Relaxed structures from a DFT study of SiHCl adsorbed on Si-terminated Mo5Si3(110)

They can include metastable forms and reference structures, such as a clean host or a free molecule. Learned potentials proposed many of the starting structures, and made any amorphous part.

A slab (ClHMo30Si25), relaxed in rev-vdW-DF2 with the first 21 atoms held:
57
Lattice="10.0396 0 0 -0.743 10.012 0 0 0 22.5" pbc="T T F"
Si 9.141 0.834 6
Si 7.344 2.503 6
Si 5.547 4.172 6
Si 3.75 5.84 6
Si 1.953 7.509 6
Si 0.156 9.178 6
Mo 6.842 0.161 7.01
Mo 1.4 1.508 7.01
Mo 3.248 3.498 7.01
Mo 7.846 4.845 7.01
Mo -0.346 6.835 7.01
Mo 4.251 8.183 7.01
Si 4.121 0.834 7.129
Si 0.527 4.172 7.129
Si 6.973 7.509 7.129
Mo 8.93 2.409 8.058
Mo 5.758 2.597 8.058
Mo 5.335 5.746 8.058
Mo 2.164 5.935 8.058
Mo 1.741 9.083 8.058
Mo 8.61 9.272 8.058
Si 0.768 0.841 9.375
Si 7.463 0.82 9.389
Mo 3.229 1.666 9.417
Mo 1.406 3.359 9.423
Si 3.87 4.175 9.373
Si 7.218 4.175 9.37
Mo -0.361 4.997 9.428
Mo 7.85 6.696 9.428
Si 0.273 7.514 9.372
Si 3.643 7.513 9.375
Mo 6.082 8.342 9.447
Mo 4.993 0.024 9.514
Mo 8.931 2.416 10.712
Mo 5.76 2.568 10.725
Mo 5.332 5.756 10.737
Mo 2.158 5.939 10.708
Mo 1.767 9.107 10.714
Mo 8.587 9.287 10.743
Mo 1.398 1.526 11.72
Mo 3.24 3.518 11.724
Mo 7.854 4.883 11.712
Mo -0.362 6.843 11.719
Si 0.529 4.178 11.829
Si 6.972 7.51 11.806
Mo 4.198 8.091 11.832
Mo 6.897 0.219 11.92
Si 4.056 0.932 11.871
Si 5.554 4.154 12.733
Si 0.176 9.182 12.732
Si 9.208 0.879 12.816
Si 7.398 2.598 12.765
Si 3.732 5.784 12.817
Si 1.892 7.485 12.759
H 6.668 0.198 13.735
Si 4.397 9.59 13.664
Cl 4.623 0.084 15.591

A slab (ClHMo30Si25), relaxed in rev-vdW-DF2 with the first 21 atoms held:
57
Lattice="10.0396 0 0 -0.743 10.012 0 0 0 22.5" pbc="T T F"
Si 9.141 0.834 6
Si 7.344 2.503 6
Si 5.547 4.172 6
Si 3.75 5.84 6
Si 1.953 7.509 6
Si 0.156 9.178 6
Mo 6.842 0.161 7.01
Mo 1.4 1.508 7.01
Mo 3.248 3.498 7.01
Mo 7.846 4.845 7.01
Mo -0.346 6.835 7.01
Mo 4.251 8.183 7.01
Si 4.121 0.834 7.129
Si 0.527 4.172 7.129
Si 6.973 7.509 7.129
Mo 8.93 2.409 8.058
Mo 5.758 2.597 8.058
Mo 5.335 5.746 8.058
Mo 2.164 5.935 8.058
Mo 1.741 9.083 8.058
Mo 8.61 9.272 8.058
Mo 5.003 0.015 9.421
Si 0.787 0.842 9.406
Si 7.469 0.83 9.38
Mo 3.236 1.656 9.433
Mo 1.414 3.348 9.441
Si 3.867 4.158 9.406
Si 7.217 4.176 9.381
Mo -0.356 4.991 9.421
Mo 7.853 6.691 9.426
Si 0.275 7.512 9.381
Si 3.63 7.508 9.38
Mo 6.091 8.327 9.426
Mo 8.949 2.424 10.726
Mo 5.736 2.587 10.732
Mo 5.338 5.752 10.723
Mo 2.151 5.914 10.726
Mo 1.75 9.106 10.732
Mo 8.603 9.268 10.723
Mo 6.838 0.158 11.737
Mo 7.846 4.849 11.738
Mo -0.35 6.835 11.738
Mo 4.253 8.187 11.737
Si 4.144 0.814 11.803
Si 0.5 4.196 11.808
Si 6.972 7.51 11.834
Mo 1.366 1.485 11.87
Mo 3.269 3.534 11.87
Si 7.342 2.504 12.745
Si 1.952 7.511 12.745
Si 9.111 0.839 12.769
Si 5.574 4.172 12.772
Si 3.743 5.87 12.769
Si 0.157 9.151 12.772
Si 2.259 2.564 13.961
H 1.414 3.348 14.922
Cl 3.477 1.431 15.26

A slab (ClHMo30Si25), relaxed in rev-vdW-DF2 with the first 21 atoms held:
57
Lattice="10.0396 0 0 -0.743 10.012 0 0 0 22.5" pbc="T T F"
Si 9.141 0.834 6
Si 7.344 2.503 6
Si 5.547 4.172 6
Si 3.75 5.84 6
Si 1.953 7.509 6
Si 0.156 9.178 6
Mo 6.842 0.161 7.01
Mo 1.4 1.508 7.01
Mo 3.248 3.498 7.01
Mo 7.846 4.845 7.01
Mo -0.346 6.835 7.01
Mo 4.251 8.183 7.01
Si 4.121 0.834 7.129
Si 0.527 4.172 7.129
Si 6.973 7.509 7.129
Mo 8.93 2.409 8.058
Mo 5.758 2.597 8.058
Mo 5.335 5.746 8.058
Mo 2.164 5.935 8.058
Mo 1.741 9.083 8.058
Mo 8.61 9.272 8.058
Mo 5.008 0.011 9.441
Si 0.771 0.838 9.381
Si 7.461 0.821 9.406
Mo 3.239 1.654 9.421
Mo 1.407 3.354 9.426
Si 3.869 4.175 9.381
Si 7.224 4.17 9.38
Mo -0.354 4.989 9.426
Mo 7.855 6.69 9.42
Si 0.281 7.505 9.379
Si 3.639 7.517 9.406
Mo 6.087 8.331 9.433
Mo 8.933 2.415 10.723
Mo 5.745 2.577 10.726
Mo 5.344 5.769 10.731
Mo 2.158 5.931 10.723
Mo 1.761 9.098 10.726
Mo 8.588 9.262 10.731
Mo 1.401 1.512 11.738
Mo 3.244 3.497 11.738
Mo 7.848 4.85 11.736
Mo -0.35 6.833 11.736
Si 4.095 0.858 11.808
Si 0.526 4.172 11.834
Si 6.996 7.487 11.803
Mo 6.863 0.197 11.869
Mo 4.217 8.159 11.869
Si 5.546 4.174 12.744
Si 0.153 9.179 12.744
Si 9.168 0.835 12.771
Si 7.337 2.532 12.769
Si 3.751 5.813 12.771
Si 1.923 7.514 12.769
Si 5.119 9.23 13.958
H 4.282 10.007 14.931
Cl 6.348 8.089 15.24

A slab (ClHMo30Si25), relaxed in rev-vdW-DF2 with the first 21 atoms held:
57
Lattice="10.0396 0 0 -0.743 10.012 0 0 0 22.5" pbc="T T F"
Si 9.141 0.834 6
Si 7.344 2.503 6
Si 5.547 4.172 6
Si 3.75 5.84 6
Si 1.953 7.509 6
Si 0.156 9.178 6
Mo 6.842 0.161 7.01
Mo 1.4 1.508 7.01
Mo 3.248 3.498 7.01
Mo 7.846 4.845 7.01
Mo -0.346 6.835 7.01
Mo 4.251 8.183 7.01
Si 4.121 0.834 7.129
Si 0.527 4.172 7.129
Si 6.973 7.509 7.129
Mo 8.93 2.409 8.058
Mo 5.758 2.597 8.058
Mo 5.335 5.746 8.058
Mo 2.164 5.935 8.058
Mo 1.741 9.083 8.058
Mo 8.61 9.272 8.058
Si 0.771 0.838 9.373
Si 7.465 0.818 9.376
Mo 3.225 1.663 9.416
Mo 1.403 3.355 9.423
Si 3.866 4.178 9.375
Si 7.214 4.178 9.372
Mo -0.361 4.996 9.428
Mo 7.847 6.695 9.428
Si 0.275 7.511 9.37
Si 3.64 7.515 9.39
Mo 6.076 8.336 9.447
Mo 4.993 0.025 9.514
Mo 8.925 2.416 10.708
Mo 5.735 2.571 10.713
Mo 5.319 5.768 10.743
Mo 2.156 5.933 10.712
Mo 1.77 9.084 10.724
Mo 8.599 9.275 10.737
Mo 1.378 1.515 11.724
Mo 3.23 3.5 11.72
Mo 7.837 4.861 11.719
Mo -0.384 6.825 11.712
Mo 6.93 0.22 11.832
Si 0.521 4.17 11.829
Si 6.971 7.51 11.806
Si 4.016 0.895 11.872
Mo 4.197 8.125 11.919
Si 5.543 4.15 12.733
Si 0.173 9.172 12.733
Si 9.196 0.856 12.818
Si 7.363 2.566 12.759
Si 3.71 5.772 12.817
Si 1.861 7.448 12.765
H 4.186 8.362 13.733
Si 4.7 9.932 13.661
Cl 4.89 0.407 15.584

A slab (ClHMo30Si25), relaxed in rev-vdW-DF2 with the first 21 atoms held:
57
Lattice="10.0396 0 0 -0.743 10.012 0 0 0 22.5" pbc="T T F"
Si 9.141 0.834 6
Si 7.344 2.503 6
Si 5.547 4.172 6
Si 3.75 5.84 6
Si 1.953 7.509 6
Si 0.156 9.178 6
Mo 6.842 0.161 7.01
Mo 1.4 1.508 7.01
Mo 3.248 3.498 7.01
Mo 7.846 4.845 7.01
Mo -0.346 6.835 7.01
Mo 4.251 8.183 7.01
Si 4.121 0.834 7.129
Si 0.527 4.172 7.129
Si 6.973 7.509 7.129
Mo 8.93 2.409 8.058
Mo 5.758 2.597 8.058
Mo 5.335 5.746 8.058
Mo 2.164 5.935 8.058
Mo 1.741 9.083 8.058
Mo 8.61 9.272 8.058
Mo 5.003 0.012 9.418
Si 0.758 0.847 9.375
Si 7.461 0.839 9.383
Mo 3.237 1.652 9.425
Mo 1.405 3.353 9.433
Si 3.88 4.164 9.381
Si 7.223 4.16 9.381
Mo -0.357 4.986 9.431
Mo 7.854 6.688 9.428
Si 0.281 7.503 9.381
Si 3.624 7.509 9.384
Mo 6.091 8.331 9.427
Mo 5.758 2.57 10.747
Mo 5.352 5.781 10.719
Mo 2.147 5.913 10.739
Mo 1.765 9.099 10.723
Mo 8.58 9.258 10.716
Mo 8.916 2.415 10.78
Mo 1.433 1.516 11.712
Mo 3.241 3.482 11.729
Mo 7.863 4.899 11.725
Mo -0.363 6.823 11.736
Mo 6.839 0.146 11.807
Si 4.129 0.835 11.805
Si 0.526 4.167 11.843
Si 6.967 7.52 11.838
Mo 4.252 8.18 11.76
Si 5.541 4.191 12.718
Si 0.15 9.169 12.73
Si 9.186 0.814 12.761
Si 3.75 5.837 12.763
Si 1.952 7.511 12.766
Si 7.379 2.596 12.896
Si 6.611 0.725 14.225
Cl 4.778 1.145 15.176
H 7.513 0.448 15.384
